Relaxed structures from a DFT study of the reaction B2H6(g) → BH3* + BH3(g) (dissociative adsorption) at two bonded surface atoms (bare Ge and bare Ge) on otherwise H-covered Ge(110)

They can include metastable forms and reference structures, such as a clean host or a free molecule. Learned potentials proposed many of the starting structures, and made any amorphous part.

A slab (B2Ge60H28), relaxed in r2SCAN+rVV10 with the first 24 atoms held:
90
Lattice="12.0007 0 0 0 11.3144 0 0 0 27.5" pbc="T T F"
H 0 0.889 6
H 4 0.889 6
H 8.001 0.889 6
H 2 3.354 6
H 6 3.354 6
H 10.001 3.354 6
H 0 6.546 6
H 4 6.546 6
H 8.001 6.546 6
H 2 9.011 6
H 6 9.011 6
H 10.001 9.011 6
Ge 0 0 7.257
Ge 4 0 7.257
Ge 8.001 0 7.257
Ge 2 4.243 7.257
Ge 6 4.243 7.257
Ge 10.001 4.243 7.257
Ge 0 5.657 7.257
Ge 4 5.657 7.257
Ge 8.001 5.657 7.257
Ge 2 9.9 7.257
Ge 6 9.9 7.257
Ge 10.001 9.9 7.257
Ge 4.006 1.414 9.236
Ge 7.993 1.411 9.24
Ge 11.997 1.414 9.237
Ge 2 2.817 9.226
Ge 6 2.833 9.238
Ge 9.996 2.825 9.237
Ge 0.001 7.078 9.23
Ge 4.003 7.072 9.244
Ge 8.002 7.074 9.237
Ge 2.004 8.486 9.236
Ge 6.002 8.484 9.237
Ge 10 8.489 9.238
Ge 0.009 0.004 11.232
Ge 7.99 0.001 11.24
Ge 5.998 4.245 11.23
Ge 9.997 4.248 11.222
Ge 2.009 4.258 11.199
Ge 7.997 5.664 11.231
Ge 11.999 5.663 11.22
Ge 2.009 9.901 11.227
Ge 5.994 9.876 11.243
Ge 9.999 9.912 11.226
Ge 4.01 11.311 11.227
Ge 4.006 5.672 11.253
Ge 4.038 1.415 13.216
Ge 7.991 1.428 13.228
Ge 11.998 1.427 13.227
Ge 2.027 2.808 13.191
Ge 10 2.833 13.212
Ge 6.007 2.869 13.244
Ge 7.996 7.064 13.235
Ge 11.992 7.11 13.19
Ge 5.972 8.449 13.243
Ge 2.015 8.486 13.217
Ge 9.977 8.501 13.216
Ge 3.962 6.998 13.321
Ge 2.207 4.583 14.851
Ge 0.027 5.643 15.147
Ge 5.926 4.324 15.202
Ge 10.019 4.26 15.18
Ge 7.998 5.623 15.199
Ge 1.999 9.918 15.187
Ge 6 9.906 15.198
Ge 9.996 9.926 15.191
Ge 0.002 11.304 15.192
Ge 4.004 11.297 15.189
Ge 7.993 11.305 15.194
Ge 4.078 5.95 15.641
H 4.004 0.882 16.442
H 11.999 0.887 16.449
H 6.047 3.37 16.415
H 10.06 3.367 16.434
H 0.097 6.53 16.408
H 8.04 6.541 16.438
H 1.996 9.03 16.446
H 10.007 9.028 16.444
H 7.988 0.877 16.455
H 1.98 3.076 16.478
H 6.003 9.034 16.467
B 2.381 3.334 17.592
H 3.543 3.295 17.825
H 1.878 4.472 17.997
H 1.726 2.556 18.425
H 0.027 3.701 18.432
B 1.16 3.69 18.786
H 1.486 3.921 19.904

A slab (B2Ge60H28), relaxed in r2SCAN+rVV10 with the first 24 atoms held:
90
Lattice="12.0007 0 0 0 11.3144 0 0 0 27.5" pbc="T T F"
H 0 0.889 6
H 4 0.889 6
H 8.001 0.889 6
H 2 3.354 6
H 6 3.354 6
H 10.001 3.354 6
H 0 6.546 6
H 4 6.546 6
H 8.001 6.546 6
H 2 9.011 6
H 6 9.011 6
H 10.001 9.011 6
Ge 0 0 7.257
Ge 4 0 7.257
Ge 8.001 0 7.257
Ge 2 4.243 7.257
Ge 6 4.243 7.257
Ge 10.001 4.243 7.257
Ge 0 5.657 7.257
Ge 4 5.657 7.257
Ge 8.001 5.657 7.257
Ge 2 9.9 7.257
Ge 6 9.9 7.257
Ge 10.001 9.9 7.257
Ge 4.005 1.414 9.235
Ge 7.992 1.411 9.24
Ge 11.996 1.414 9.236
Ge 1.998 2.816 9.229
Ge 5.999 2.833 9.238
Ge 9.996 2.825 9.237
Ge 0.001 7.077 9.23
Ge 4.001 7.073 9.241
Ge 8.002 7.073 9.238
Ge 2.003 8.486 9.236
Ge 6.001 8.484 9.237
Ge 10 8.49 9.239
Ge 0.01 0.007 11.234
Ge 7.989 0.001 11.241
Ge 5.997 4.243 11.231
Ge 9.997 4.245 11.224
Ge 2.007 4.254 11.209
Ge 4.003 5.667 11.246
Ge 7.996 5.66 11.229
Ge 11.998 5.661 11.22
Ge 2.008 9.903 11.225
Ge 5.993 9.875 11.244
Ge 9.999 9.914 11.227
Ge 4.009 11.312 11.225
Ge 0.001 1.427 13.232
Ge 4.036 1.416 13.214
Ge 7.991 1.428 13.23
Ge 2.029 2.818 13.223
Ge 10.004 2.831 13.216
Ge 6.006 2.867 13.247
Ge 7.994 7.055 13.235
Ge 11.989 7.112 13.184
Ge 5.97 8.439 13.239
Ge 2.009 8.489 13.215
Ge 9.971 8.497 13.213
Ge 3.95 6.994 13.305
Ge 2.223 4.611 14.869
Ge 0.038 5.654 15.148
Ge 5.926 4.329 15.202
Ge 10.033 4.263 15.181
Ge 8.005 5.617 15.203
Ge 1.994 9.916 15.19
Ge 5.999 9.894 15.192
Ge 9.993 9.918 15.188
Ge 4.005 11.285 15.175
Ge 7.991 11.296 15.191
Ge 11.995 11.3 15.194
Ge 4.091 5.974 15.641
H 4.02 0.871 16.428
H 11.979 0.879 16.447
H 6.027 3.375 16.42
H 10.083 3.375 16.441
H 8.044 6.539 16.439
H 0.086 6.556 16.397
H 1.999 9.024 16.445
H 10.001 9.019 16.439
H 7.981 0.865 16.454
H 6 9.027 16.465
H 1.901 3.163 16.819
H 3.63 2.724 17.809
B 2.323 2.717 17.856
H 1.925 1.67 18.25
H 3.89 4.664 18.371
H 2.182 3.632 18.782
B 3.501 3.616 18.774
H 3.89 3.143 19.792

A slab (B2Ge60H28), relaxed in r2SCAN+rVV10 with the first 24 atoms held:
90
Lattice="12.0007 0 0 0 11.3144 0 0 0 27.5" pbc="T T F"
H 0 0.889 6
H 4 0.889 6
H 8.001 0.889 6
H 2 3.354 6
H 6 3.354 6
H 10.001 3.354 6
H 0 6.546 6
H 4 6.546 6
H 8.001 6.546 6
H 2 9.011 6
H 6 9.011 6
H 10.001 9.011 6
Ge 0 0 7.257
Ge 4 0 7.257
Ge 8.001 0 7.257
Ge 2 4.243 7.257
Ge 6 4.243 7.257
Ge 10.001 4.243 7.257
Ge 0 5.657 7.257
Ge 4 5.657 7.257
Ge 8.001 5.657 7.257
Ge 2 9.9 7.257
Ge 6 9.9 7.257
Ge 10.001 9.9 7.257
Ge 4.007 1.415 9.235
Ge 7.993 1.412 9.241
Ge 11.997 1.414 9.237
Ge 2 2.817 9.227
Ge 6.001 2.834 9.238
Ge 9.997 2.826 9.238
Ge 0.002 7.078 9.229
Ge 4.003 7.073 9.242
Ge 8.003 7.074 9.237
Ge 2.004 8.487 9.236
Ge 6.003 8.484 9.237
Ge 10.002 8.49 9.239
Ge 0.011 0.008 11.236
Ge 4.012 -0.001 11.225
Ge 7.991 0.003 11.242
Ge 6 4.244 11.231
Ge 9.999 4.247 11.224
Ge 2.009 4.256 11.205
Ge -0.001 5.663 11.218
Ge 4.006 5.668 11.249
Ge 7.999 5.662 11.23
Ge 2.01 9.904 11.226
Ge 5.995 9.877 11.244
Ge 10 9.915 11.227
Ge 0.003 1.43 13.233
Ge 4.04 1.414 13.215
Ge 7.995 1.429 13.231
Ge 2.034 2.816 13.211
Ge 10.006 2.835 13.219
Ge 6.009 2.867 13.246
Ge 7.997 7.06 13.235
Ge 11.991 7.114 13.183
Ge 5.974 8.446 13.242
Ge 2.01 8.491 13.217
Ge 9.975 8.501 13.215
Ge 3.954 7 13.309
Ge 2.22 4.608 14.854
Ge 0.041 5.657 15.148
Ge 5.93 4.329 15.201
Ge 10.034 4.269 15.184
Ge 8.006 5.622 15.203
Ge 2.001 9.921 15.19
Ge 6 9.901 15.196
Ge 9.997 9.923 15.19
Ge 0.001 11.303 15.196
Ge 4.008 11.296 15.184
Ge 7.993 11.301 15.194
Ge 4.089 5.965 15.637
H 4.017 0.888 16.428
H 6.029 3.381 16.422
H 10.083 3.382 16.444
H 8.043 6.544 16.438
H 0.098 6.559 16.395
H 2.002 9.028 16.445
H 10.006 9.024 16.441
H 7.985 0.872 16.455
H 11.992 0.881 16.454
H 6.003 9.031 16.467
H 2.101 2.846 16.722
B 2.199 3.4 17.785
H 3.437 3.803 17.936
H 1.444 4.263 18.094
H 4.199 2.026 18.582
H 2.215 2.474 18.718
B 3.451 2.894 18.894
H 3.52 3.447 19.942

A slab (BGe60H25), relaxed in r2SCAN+rVV10 with the first 24 atoms held:
86
Lattice="12.0007 0 0 0 11.3144 0 0 0 27.5" pbc="T T F"
H 0 0.889 6
H 4 0.889 6
H 8.001 0.889 6
H 2 3.354 6
H 6 3.354 6
H 10.001 3.354 6
H 0 6.546 6
H 4 6.546 6
H 8.001 6.546 6
H 2 9.011 6
H 6 9.011 6
H 10.001 9.011 6
Ge 0 0 7.257
Ge 4 0 7.257
Ge 8.001 0 7.257
Ge 2 4.243 7.257
Ge 6 4.243 7.257
Ge 10.001 4.243 7.257
Ge 0 5.657 7.257
Ge 4 5.657 7.257
Ge 8.001 5.657 7.257
Ge 2 9.9 7.257
Ge 6 9.9 7.257
Ge 10.001 9.9 7.257
Ge 4.007 1.412 9.238
Ge 7.994 1.411 9.24
Ge 11.997 1.414 9.235
Ge 2.001 2.815 9.225
Ge 5.999 2.833 9.239
Ge 9.997 2.827 9.237
Ge 0.003 7.081 9.228
Ge 4.002 7.076 9.24
Ge 8 7.074 9.236
Ge 2.004 8.489 9.239
Ge 6.003 8.487 9.24
Ge 9.999 8.488 9.238
Ge 0.006 0 11.227
Ge 7.992 0.001 11.24
Ge 6 4.249 11.23
Ge 2.009 4.265 11.195
Ge 9.998 4.258 11.217
Ge 0 5.669 11.221
Ge 7.997 5.67 11.233
Ge 2.009 9.9 11.233
Ge 5.993 9.876 11.249
Ge 10 9.906 11.227
Ge 4.011 11.313 11.232
Ge 4.007 5.674 11.25
Ge 4.036 1.403 13.23
Ge 8 1.439 13.216
Ge 11.986 1.425 13.211
Ge 2.019 2.795 13.188
Ge 10.003 2.848 13.204
Ge 6.004 2.861 13.236
Ge 7.997 7.071 13.238
Ge 11.999 7.111 13.192
Ge 2.01 8.5 13.241
Ge 9.98 8.506 13.228
Ge 3.961 7.02 13.3
Ge 5.983 8.467 13.265
Ge 2.137 4.531 14.858
Ge 0.008 0.008 15.185
Ge 8.006 0.016 15.182
Ge 5.981 4.289 15.21
Ge 10.017 4.263 15.182
Ge 8.01 5.639 15.208
Ge 0.018 5.654 15.173
Ge 1.994 9.928 15.215
Ge 6.024 9.928 15.218
Ge 10.004 9.945 15.194
Ge 4.008 11.293 15.214
Ge 4.072 5.808 15.533
H 4.001 0.912 16.44
H 8.01 0.912 16.434
H 11.998 0.929 16.42
H 6.068 3.355 16.433
H 10.052 3.369 16.433
H 0.089 6.557 16.412
H 10.003 9.05 16.445
H 8.036 6.547 16.451
H 1.953 9.039 16.462
H 6.093 9.064 16.481
H 4.286 7.951 17.131
B 3.776 6.874 17.311
H 2.572 6.892 17.415
H 4.354 6.157 18.095

A slab (BGe60H25), relaxed in r2SCAN+rVV10 with the first 24 atoms held:
86
Lattice="12.0007 0 0 0 11.3144 0 0 0 27.5" pbc="T T F"
H 0 0.889 6
H 4 0.889 6
H 8.001 0.889 6
H 2 3.354 6
H 6 3.354 6
H 10.001 3.354 6
H 0 6.546 6
H 4 6.546 6
H 8.001 6.546 6
H 2 9.011 6
H 6 9.011 6
H 10.001 9.011 6
Ge 0 0 7.257
Ge 4 0 7.257
Ge 8.001 0 7.257
Ge 2 4.243 7.257
Ge 6 4.243 7.257
Ge 10.001 4.243 7.257
Ge 0 5.657 7.257
Ge 4 5.657 7.257
Ge 8.001 5.657 7.257
Ge 2 9.9 7.257
Ge 6 9.9 7.257
Ge 10.001 9.9 7.257
Ge 4.007 1.412 9.238
Ge 7.994 1.411 9.24
Ge 11.997 1.413 9.235
Ge 2.001 2.816 9.227
Ge 5.999 2.834 9.239
Ge 9.997 2.828 9.237
Ge 0.002 7.081 9.228
Ge 4.001 7.075 9.241
Ge 7.999 7.074 9.236
Ge 2.004 8.489 9.239
Ge 6.002 8.487 9.24
Ge 9.998 8.488 9.238
Ge 0.005 0 11.226
Ge 7.992 0.001 11.239
Ge 5.999 4.249 11.231
Ge 2.008 4.265 11.197
Ge 9.997 4.257 11.218
Ge -0.001 5.668 11.22
Ge 7.996 5.67 11.233
Ge 2.008 9.899 11.234
Ge 5.992 9.877 11.248
Ge 9.999 9.905 11.228
Ge 4.008 11.313 11.232
Ge 4.007 5.675 11.252
Ge 4.034 1.404 13.229
Ge 7.999 1.438 13.216
Ge 11.985 1.423 13.212
Ge 2.016 2.796 13.191
Ge 10.002 2.847 13.205
Ge 6.003 2.861 13.236
Ge 0 7.108 13.193
Ge 7.996 7.07 13.239
Ge 2.011 8.5 13.242
Ge 9.981 8.504 13.229
Ge 3.964 7.022 13.301
Ge 5.984 8.468 13.264
Ge 2.131 4.53 14.864
Ge 0.008 0.007 15.185
Ge 8.006 0.016 15.182
Ge 5.976 4.289 15.209
Ge 10.012 4.261 15.182
Ge 8.006 5.637 15.208
Ge 0.012 5.651 15.177
Ge 1.995 9.928 15.216
Ge 6.022 9.929 15.217
Ge 10.003 9.944 15.194
Ge 4.007 11.295 15.212
Ge 4.07 5.811 15.528
H 4 0.913 16.438
H 8.011 0.912 16.434
H 11.998 0.929 16.42
H 6.06 3.356 16.434
H 10.047 3.368 16.434
H 0.079 6.559 16.413
H 10.003 9.05 16.446
H 8.034 6.544 16.45
H 1.958 9.039 16.464
H 6.085 9.063 16.479
H 4.32 7.919 17.174
B 3.765 6.859 17.315
H 2.56 6.919 17.385
H 4.289 6.103 18.101

A slab (BGe60H25), relaxed in r2SCAN+rVV10 with the first 24 atoms held:
86
Lattice="12.0007 0 0 0 11.3144 0 0 0 27.5" pbc="T T F"
H 0 0.889 6
H 4 0.889 6
H 8.001 0.889 6
H 2 3.354 6
H 6 3.354 6
H 10.001 3.354 6
H 0 6.546 6
H 4 6.546 6
H 8.001 6.546 6
H 2 9.011 6
H 6 9.011 6
H 10.001 9.011 6
Ge 0 0 7.257
Ge 4 0 7.257
Ge 8.001 0 7.257
Ge 2 4.243 7.257
Ge 6 4.243 7.257
Ge 10.001 4.243 7.257
Ge 0 5.657 7.257
Ge 4 5.657 7.257
Ge 8.001 5.657 7.257
Ge 2 9.9 7.257
Ge 6 9.9 7.257
Ge 10.001 9.9 7.257
Ge 4.006 1.412 9.237
Ge 7.994 1.41 9.241
Ge 11.997 1.414 9.235
Ge 2.001 2.817 9.228
Ge 5.999 2.834 9.238
Ge 9.996 2.828 9.238
Ge 0.002 7.08 9.228
Ge 4.002 7.075 9.241
Ge 7.999 7.076 9.236
Ge 2.004 8.488 9.239
Ge 6.001 8.488 9.24
Ge 10 8.488 9.238
Ge 0.008 0.004 11.229
Ge 4.007 -0.001 11.231
Ge 5.999 4.247 11.229
Ge 2.008 4.269 11.197
Ge 9.993 4.258 11.218
Ge 7.993 5.673 11.232
Ge 11.997 5.668 11.221
Ge 2.008 9.898 11.233
Ge 5.992 9.878 11.25
Ge 10.003 9.905 11.228
Ge 7.995 11.311 11.237
Ge 4.008 5.676 11.253
Ge 4.03 1.409 13.225
Ge 8.001 1.425 13.218
Ge 11.989 1.438 13.209
Ge 2.022 2.816 13.199
Ge 6.011 2.848 13.225
Ge 9.999 2.847 13.205
Ge 7.994 7.069 13.241
Ge 11.999 7.111 13.192
Ge 2.011 8.498 13.242
Ge 9.978 8.505 13.229
Ge 3.968 7.021 13.305
Ge 5.983 8.472 13.267
Ge 2.142 4.55 14.883
Ge 7.991 0.005 15.191
Ge 11.994 0.019 15.178
Ge 5.989 4.264 15.197
Ge 10.012 4.263 15.182
Ge 8.005 5.634 15.208
Ge 0.013 5.655 15.177
Ge 1.979 9.942 15.204
Ge 6 9.924 15.227
Ge 9.996 9.945 15.194
Ge 3.996 11.303 15.207
Ge 4.109 5.804 15.531
H 3.986 0.92 16.434
H 8.003 0.909 16.438
H 11.99 0.934 16.417
H 6.083 3.332 16.421
H 10.052 3.368 16.433
H 0.079 6.565 16.415
H 10.013 9.05 16.447
H 8.032 6.537 16.451
H 1.927 9.062 16.457
H 6.029 9.052 16.486
B 4.229 6.833 17.345
H 3.549 7.822 17.264
H 5.424 7.027 17.387
H 3.838 5.982 18.11

A slab (BGe60H25), relaxed in r2SCAN+rVV10 with the first 24 atoms held:
86
Lattice="12.0007 0 0 0 11.3144 0 0 0 27.5" pbc="T T F"
H 0 0.889 6
H 4 0.889 6
H 8.001 0.889 6
H 2 3.354 6
H 6 3.354 6
H 10.001 3.354 6
H 0 6.546 6
H 4 6.546 6
H 8.001 6.546 6
H 2 9.011 6
H 6 9.011 6
H 10.001 9.011 6
Ge 0 0 7.257
Ge 4 0 7.257
Ge 8.001 0 7.257
Ge 2 4.243 7.257
Ge 6 4.243 7.257
Ge 10.001 4.243 7.257
Ge 0 5.657 7.257
Ge 4 5.657 7.257
Ge 8.001 5.657 7.257
Ge 2 9.9 7.257
Ge 6 9.9 7.257
Ge 10.001 9.9 7.257
Ge 0 1.419 9.237
Ge 4.002 1.417 9.235
Ge 7.993 1.423 9.231
Ge 2.002 2.83 9.243
Ge 5.995 2.835 9.233
Ge 9.998 2.828 9.234
Ge 0.006 7.071 9.229
Ge 8.001 7.07 9.234
Ge 2.006 8.481 9.235
Ge 5.999 8.478 9.235
Ge 10.002 8.478 9.23
Ge 4 7.061 9.259
Ge 7.997 0.004 11.214
Ge 5.997 4.245 11.226
Ge 9.999 4.244 11.223
Ge 0 5.658 11.218
Ge 7.997 5.661 11.228
Ge 2.008 9.902 11.22
Ge 6.005 9.888 11.228
Ge 9.991 9.912 11.203
Ge 0.002 11.309 11.221
Ge 4.011 11.306 11.217
Ge 2.003 4.235 11.254
Ge 3.998 5.665 11.287
Ge 4.05 1.382 13.221
Ge 8.013 1.405 13.213
Ge 11.985 1.385 13.232
Ge 2.021 2.737 13.22
Ge 6.027 2.824 13.203
Ge 10.01 2.825 13.212
Ge 7.99 7.071 13.224
Ge 11.959 7.132 13.162
Ge 1.975 8.512 13.225
Ge 5.988 8.487 13.235
Ge 9.961 8.519 13.197
Ge 3.966 7.094 13.303
Ge 2.104 4.517 14.882
Ge 11.994 5.707 15.108
Ge 5.989 4.256 15.153
Ge 10.035 4.266 15.17
Ge 8.01 5.616 15.178
Ge 1.992 9.922 15.207
Ge 6.01 9.91 15.211
Ge 9.986 9.91 15.195
Ge 4.007 11.288 15.206
Ge 8 11.307 15.198
Ge 11.986 11.29 15.215
Ge 4.135 5.828 15.421
H 3.998 0.899 16.438
H 8.007 0.902 16.442
H 6.037 3.344 16.396
H 10.085 3.392 16.437
H 8.007 6.509 16.434
H 0.061 6.569 16.378
H 2.001 9.004 16.444
H 9.978 8.987 16.428
H 11.975 0.895 16.451
H 2.173 3.938 16.525
H 6.022 9.009 16.459
B 2.947 4.948 17
H 3.772 4.297 17.569
H 2.189 5.68 17.555

A slab (BGe60H25), relaxed in r2SCAN+rVV10 with the first 24 atoms held:
86
Lattice="12.0007 0 0 0 11.3144 0 0 0 27.5" pbc="T T F"
H 0 0.889 6
H 4 0.889 6
H 8.001 0.889 6
H 2 3.354 6
H 6 3.354 6
H 10.001 3.354 6
H 0 6.546 6
H 4 6.546 6
H 8.001 6.546 6
H 2 9.011 6
H 6 9.011 6
H 10.001 9.011 6
Ge 0 0 7.257
Ge 4 0 7.257
Ge 8.001 0 7.257
Ge 2 4.243 7.257
Ge 6 4.243 7.257
Ge 10.001 4.243 7.257
Ge 0 5.657 7.257
Ge 4 5.657 7.257
Ge 8.001 5.657 7.257
Ge 2 9.9 7.257
Ge 6 9.9 7.257
Ge 10.001 9.9 7.257
Ge 0.001 1.422 9.236
Ge 3.994 1.42 9.234
Ge 7.999 1.422 9.23
Ge 5.995 2.829 9.229
Ge 10 2.83 9.234
Ge 0.006 7.064 9.233
Ge 3.998 7.069 9.243
Ge 8.003 7.072 9.234
Ge 1.998 8.483 9.235
Ge 6 8.481 9.237
Ge 10.008 8.476 9.231
Ge 2 2.84 9.259
Ge 11.995 0.011 11.227
Ge 6.001 4.242 11.218
Ge 10.004 4.239 11.228
Ge 0.003 5.654 11.226
Ge 8.002 5.655 11.223
Ge 1.99 9.909 11.217
Ge 5.999 9.907 11.22
Ge 10.004 9.896 11.214
Ge 3.992 11.313 11.219
Ge 8.011 11.303 11.202
Ge 2.002 4.234 11.288
Ge 3.997 5.665 11.255
Ge 0.011 1.411 13.234
Ge 4.024 1.389 13.225
Ge 8.04 1.381 13.196
Ge 6.042 2.768 13.162
Ge 10.012 2.829 13.224
Ge 7.991 7.075 13.212
Ge 11.974 7.076 13.203
Ge 3.981 7.166 13.22
Ge 1.951 8.519 13.221
Ge 6.017 8.517 13.23
Ge 9.988 8.495 13.212
Ge 2.031 2.804 13.304
Ge 3.896 5.384 14.881
Ge 6.007 4.193 15.108
Ge 9.991 4.283 15.178
Ge 0.011 5.644 15.153
Ge 7.966 5.633 15.17
Ge 1.993 9.927 15.206
Ge 6.015 9.925 15.214
Ge 10.001 9.906 15.198
Ge 4.008 11.292 15.207
Ge 8.015 11.305 15.195
Ge 11.99 11.303 15.211
Ge 1.867 4.076 15.417
H 3.999 0.895 16.444
H 8.023 0.913 16.428
H 5.939 3.333 16.38
H 9.995 3.391 16.434
H 7.917 6.508 16.436
H 11.966 6.555 16.395
H 2.004 8.999 16.437
H 6.025 9.004 16.449
H 9.992 8.997 16.44
H 11.979 0.892 16.458
H 3.828 5.957 16.53
B 3.053 4.951 17
H 3.809 4.218 17.557
H 2.228 5.603 17.569

A slab (BGe60H25), relaxed in r2SCAN+rVV10 with the first 24 atoms held:
86
Lattice="12.0007 0 0 0 11.3144 0 0 0 27.5" pbc="T T F"
H 0 0.889 6
H 4 0.889 6
H 8.001 0.889 6
H 2 3.354 6
H 6 3.354 6
H 10.001 3.354 6
H 0 6.546 6
H 4 6.546 6
H 8.001 6.546 6
H 2 9.011 6
H 6 9.011 6
H 10.001 9.011 6
Ge 0 0 7.257
Ge 4 0 7.257
Ge 8.001 0 7.257
Ge 2 4.243 7.257
Ge 6 4.243 7.257
Ge 10.001 4.243 7.257
Ge 0 5.657 7.257
Ge 4 5.657 7.257
Ge 8.001 5.657 7.257
Ge 2 9.9 7.257
Ge 6 9.9 7.257
Ge 10.001 9.9 7.257
Ge 4.007 1.412 9.238
Ge 7.994 1.411 9.241
Ge 11.997 1.414 9.235
Ge 2.001 2.815 9.226
Ge 5.999 2.834 9.239
Ge 9.997 2.827 9.237
Ge 0.002 7.081 9.228
Ge 4.002 7.075 9.241
Ge 8 7.074 9.236
Ge 2.004 8.488 9.239
Ge 6.002 8.486 9.24
Ge 9.998 8.488 9.238
Ge 0.004 0 11.227
Ge 7.992 0 11.24
Ge 6 4.248 11.231
Ge 2.008 4.266 11.196
Ge 9.997 4.255 11.219
Ge -0.001 5.668 11.22
Ge 7.997 5.67 11.233
Ge 2.008 9.9 11.233
Ge 5.993 9.877 11.248
Ge 10 9.905 11.228
Ge 4.009 11.313 11.231
Ge 4.008 5.674 11.252
Ge 4.034 1.407 13.226
Ge 7.999 1.436 13.219
Ge 11.986 1.421 13.214
Ge 2.015 2.796 13.19
Ge 10.002 2.845 13.207
Ge 6.004 2.861 13.236
Ge 0 7.109 13.192
Ge 7.996 7.07 13.238
Ge 2.011 8.5 13.24
Ge 9.981 8.504 13.23
Ge 3.965 7.024 13.3
Ge 5.985 8.469 13.262
Ge 2.133 4.537 14.857
Ge 0.008 0.003 15.188
Ge 8.005 0.012 15.186
Ge 5.975 4.289 15.209
Ge 10.013 4.262 15.183
Ge 8.006 5.637 15.208
Ge 0.013 5.652 15.177
Ge 1.999 9.927 15.214
Ge 6.018 9.929 15.216
Ge 10.003 9.942 15.196
Ge 4.007 11.299 15.208
Ge 4.071 5.813 15.529
H 3.999 0.915 16.436
H 8.01 0.909 16.438
H 11.999 0.925 16.423
H 6.06 3.357 16.433
H 10.049 3.37 16.435
H 8.033 6.545 16.45
H 0.079 6.561 16.412
H 10.002 9.045 16.447
H 1.973 9.036 16.461
H 6.069 9.06 16.478
B 3.777 6.807 17.349
H 4.403 7.834 17.282
H 2.576 6.939 17.399
H 4.233 5.974 18.1
